Relaxed structures: I-42d CuPN2(110) on P21/c Ba2TiO4(001)

2 cells of CuPN2(110) on 1 of Ba2TiO4(001), with [1-10] along [100]; the film is strained by −0.2% and −3.1% in the plane and +1.1% along its normal. The learned potential PET-MAD placed the film on the substrate, for up to three pairs of terminations. DFT then relaxed up to 6 Å on each side of the interface, with the rest of the substrate held and the rest of the film rigid, and the same atoms of each slab alone.

The interface (16 Ba, 24 Cu, 48 N, 32 O, 24 P and 8 Ti atoms), relaxed in r2SCAN+rVV10:
152
Lattice="6.0955 0 0 0 7.6536 0 0 0 53.76" pbc="T T F"
Ba 0.071 3.525 6.96
O 4.514 1.7 7.367
O 1.508 1.336 7.479
O 2.599 3.996 7.978
O 5.449 5.918 8.044
Ti 2.957 2.198 8.1
Ba 2.853 6.546 8.17
Ba 5.88 1.068 9.636
O 0.004 3.618 9.641
Ti 5.776 5.392 9.727
O 3.131 1.499 9.797
O 1.185 6.275 10.295
O 4.338 5.856 10.758
Ba 2.499 3.822 11.023
Ba 2.732 0.004 12.095
O 0.939 2.032 12.217
O 4.091 2.486 12.722
Ti 5.623 1.687 13.309
Ba 5.456 5.032 13.382
O 2.043 5.209 13.403
O 5.345 7.57 13.465
O 2.628 0.083 14.885
O 5.93 2.444 14.947
Ba 2.517 2.622 14.968
Ti 2.35 5.966 15.041
O 3.882 5.168 15.628
O 0.938 5.622 16.133
Ba 5.24 7.65 16.255
Ba 5.467 3.823 17.334
O 3.674 1.795 17.456
O 0.73 1.341 17.961
Ti 2.262 2.139 18.548
O 4.778 6.271 18.643
Ba 2.096 6.448 18.622
O 1.984 3.91 18.704
O 5.362 3.744 20.125
Ba 5.252 1.205 20.207
O 2.569 1.383 20.186
Ti 5.085 5.514 20.281
O 0.521 6.312 20.867
O 3.673 5.859 21.372
Ba 1.88 3.83 21.494
Ba 2.089 0.063 22.559
O 0.31 2.096 22.605
O 3.489 2.512 23.225
Ti 5.05 1.675 23.755
Ba 4.871 5.02 23.769
O 4.925 7.545 23.814
O 1.261 5.289 24.357
O 2.392 0.182 25.142
O 5.455 2.313 25.393
Ba 1.952 2.727 25.599
Ti 1.966 6.24 25.722
O 3.508 5.323 26.014
Ba 4.661 0.114 26.834
O 1.103 6.849 27.327
Cu 4.423 4.464 27.487
N 2.797 1.777 28.258
N 5.521 5.454 28.628
Cu 1.055 2.239 28.718
P 0.831 6.141 28.735
P 4.018 2.712 28.75
N 5.32 1.685 29.021
N 2.194 5.321 28.997
Cu 2.554 0.516 29.872
N 0.754 7.381 29.931
N 3.783 3.534 30.197
P 5.539 0.675 30.306
P 2.464 4.499 30.341
Cu 5.532 4.602 30.382
N 1.181 3.518 30.64
N 4.228 7.413 30.604
N 5.801 1.586 31.668
N 2.691 5.483 31.664
Cu 0.925 6.474 31.824
P 0.981 2.577 31.938
Cu 4.029 2.561 31.936
P 3.989 6.448 31.901
N 2.263 1.614 32.211
N 5.289 5.475 32.209
N 0.719 3.534 33.264
N 3.766 7.356 33.263
P 2.478 0.676 33.516
Cu 5.528 0.696 33.508
Cu 2.483 4.528 33.504
P 5.525 4.508 33.517
N 4.237 3.531 33.789
N 1.189 7.357 33.789
N 2.712 1.62 34.842
N 5.759 5.446 34.842
Cu 0.948 2.608 35.102
P 3.992 2.597 35.111
P 0.945 6.423 35.111
Cu 3.996 6.435 35.102
N 5.281 1.634 35.388
N 2.233 5.461 35.388
N 3.759 3.55 36.424
N 0.711 7.377 36.424
Cu 2.474 0.694 36.709
P 5.516 0.683 36.702
P 2.468 4.51 36.702
Cu 5.521 4.521 36.709
N 1.189 3.531 36.971
N 4.237 7.357 36.971
N 5.759 1.62 38.024
N 2.712 5.446 38.024
P 0.945 2.597 38.293
Cu 3.996 2.608 38.284
Cu 0.948 6.435 38.284
P 3.992 6.423 38.293
N 2.233 1.634 38.57
N 5.281 5.461 38.57
N 0.711 3.55 39.606
N 3.759 7.377 39.606
P 2.468 0.683 39.884
Cu 5.521 0.694 39.891
Cu 2.474 4.521 39.891
P 5.516 4.51 39.884
N 4.237 3.531 40.153
N 1.189 7.357 40.153
N 2.712 1.62 41.206
N 5.759 5.446 41.206
Cu 0.948 2.608 41.466
P 3.992 2.597 41.475
P 0.945 6.423 41.475
Cu 3.996 6.435 41.466
N 5.287 1.621 41.71
N 2.239 5.448 41.71
N 3.76 3.527 42.798
N 0.713 7.353 42.798
Cu 2.463 0.675 43.045
P 5.527 0.681 43.041
P 2.479 4.507 43.041
Cu 5.511 4.502 43.045
N 1.182 3.54 43.287
N 4.23 7.367 43.287
N 5.747 1.625 44.348
N 2.699 5.452 44.348
P 0.949 2.581 44.612
P 3.997 6.407 44.612
N 2.298 1.668 44.879
N 5.346 5.495 44.879
Cu 4.076 2.566 45.013
Cu 1.028 6.393 45.013
P 2.23 0.354 45.888
N 0.663 3.505 45.936
P 5.278 4.181 45.888
N 3.71 7.331 45.936
Cu 5.422 0.219 46.525
Cu 2.374 4.046 46.525
N 4.153 3.781 46.848
N 1.105 7.607 46.848

The strained slab of I-42d CuPN2(110) alone (24 Cu, 48 N and 24 P atoms), relaxed in r2SCAN+rVV10:
96
Lattice="6.0955 0 0 0 7.6536 0 0 0 32" pbc="T T F"
N 2.619 1.827 6.595
N 5.667 5.653 6.595
Cu 0.843 2.089 6.897
Cu 3.891 5.916 6.897
N 5.229 1.561 7.518
N 2.181 5.388 7.518
P 3.743 2.229 7.581
P 0.695 6.055 7.581
Cu 2.536 0.642 8.483
Cu 5.584 4.469 8.483
N 3.813 3.561 8.567
N 0.765 7.387 8.567
P 5.516 0.648 8.853
P 2.468 4.475 8.853
N 1.177 3.523 9.135
N 4.225 7.35 9.135
N 5.758 1.606 10.169
N 2.71 5.433 10.169
P 0.954 2.571 10.438
P 4.001 6.398 10.438
Cu 3.984 2.543 10.457
Cu 0.936 6.37 10.457
N 2.231 1.584 10.687
N 5.279 5.411 10.687
N 0.706 3.506 11.767
N 3.754 7.333 11.767
P 2.465 0.654 12.015
Cu 5.514 0.669 12.029
Cu 2.466 4.496 12.029
P 5.512 4.481 12.015
N 4.224 3.506 12.289
N 1.176 7.333 12.289
N 2.699 1.595 13.342
N 5.746 5.422 13.342
Cu 0.935 2.583 13.602
P 3.979 2.572 13.611
P 0.932 6.399 13.611
Cu 3.983 6.41 13.602
N 5.268 1.609 13.888
N 2.22 5.436 13.888
N 3.746 3.525 14.924
N 0.698 7.352 14.924
Cu 2.461 0.669 15.209
P 5.503 0.658 15.202
P 2.455 4.485 15.202
Cu 5.508 4.496 15.209
N 1.176 3.506 15.471
N 4.224 7.333 15.471
N 5.746 1.595 16.524
N 2.699 5.422 16.524
P 0.932 2.572 16.794
Cu 3.983 2.583 16.784
Cu 0.935 6.41 16.784
P 3.979 6.399 16.794
N 2.22 1.609 17.07
N 5.268 5.436 17.07
N 0.698 3.525 18.107
N 3.746 7.352 18.107
P 2.455 0.658 18.384
Cu 5.508 0.669 18.391
Cu 2.461 4.496 18.391
P 5.503 4.485 18.384
N 4.224 3.506 18.653
N 1.176 7.333 18.653
N 2.699 1.595 19.706
N 5.746 5.422 19.706
Cu 0.935 2.583 19.966
P 3.979 2.572 19.976
P 0.932 6.399 19.976
Cu 3.983 6.41 19.966
N 5.274 1.596 20.21
N 2.226 5.423 20.21
N 3.747 3.502 21.298
N 0.7 7.329 21.298
Cu 2.45 0.65 21.545
P 5.514 0.656 21.541
P 2.466 4.483 21.541
Cu 5.498 4.477 21.545
N 1.169 3.516 21.788
N 4.217 7.343 21.788
N 5.734 1.601 22.848
N 2.686 5.428 22.848
P 0.936 2.556 23.112
P 3.984 6.383 23.112
N 2.285 1.643 23.379
N 5.333 5.47 23.379
Cu 4.063 2.541 23.513
Cu 1.015 6.368 23.513
P 2.217 0.33 24.388
N 0.65 3.48 24.436
P 5.265 4.156 24.388
N 3.698 7.307 24.436
Cu 5.409 0.194 25.025
Cu 2.361 4.021 25.025
N 4.14 3.756 25.348
N 1.092 7.583 25.348
